Relaxed crystal structures

BiMgVO5 (P21/c), relaxed in r2SCAN+U:
{"group": "P2_1/c", "cell": {"a": 5.31, "b": 11.608, "c": 7.85, "beta": 113.02}, "sites": [["Bi", "4e", 0.0654, 0.0947, 0.1794], ["Mg", "4e", 0.4492, 0.079, 0.8236], ["V", "4e", 0.1896, 0.6492, 0.9732], ["O", "4e", 0.1495, 0.1729, 0.6313], ["O", "4e", 0.2373, 0.0261, 0.9836], ["O", "4e", 0.2566, 0.573, 0.1741], ["O", "4e", 0.2958, 0.5698, 0.8261], ["O", "4e", 0.3258, 0.7145, 0.5155]]}

Ca2CrO4 (Pna21), relaxed in r2SCAN+U:
{"group": "Pna2_1", "cell": {"a": 13.413, "b": 5.565, "c": 9.572}, "sites": [["Ca", "4a", 0.0481, 0.2228, 0], ["Ca", "4a", 0.1201, 0.1827, 0.3551], ["Ca", "4a", 0.1288, 0.7267, 0.7774], ["Ca", "4a", 0.2031, 0.6769, 0.1274], ["Cr", "4a", 0.0294, 0.2772, 0.6449], ["Cr", "4a", 0.2264, 0.6758, 0.4899], ["O", "4a", 0.0169, 0.0613, 0.7749], ["O", "4a", 0.0272, 0.457, 0.2128], ["O", "4a", 0.0474, 0.7832, 1.0001], ["O", "4a", 0.1217, 0.8568, 0.5307], ["O", "4a", 0.1474, 0.3736, 0.5796], ["O", "4a", 0.1911, 0.115, 0.1317], ["O", "4a", 0.1988, 0.4394, 0.9256], ["O", "4a", 0.2409, 0.4922, 0.3386]]}

Ca2CrO4 (Pnma), relaxed in r2SCAN+U:
{"group": "Pnma", "cell": {"a": 11.297, "b": 6.754, "c": 5.292}, "sites": [["Ca", "4a", 0, 0, 0], ["Ca", "4c", 0.2803, 0.25, 0.9937], ["Cr", "4c", 0.0976, 0.25, 0.4327], ["O", "4c", 0.0938, 0.25, 0.7658], ["O", "4c", 0.4546, 0.25, 0.2162], ["O", "8d", 0.1639, 0.0439, 0.2793]]}
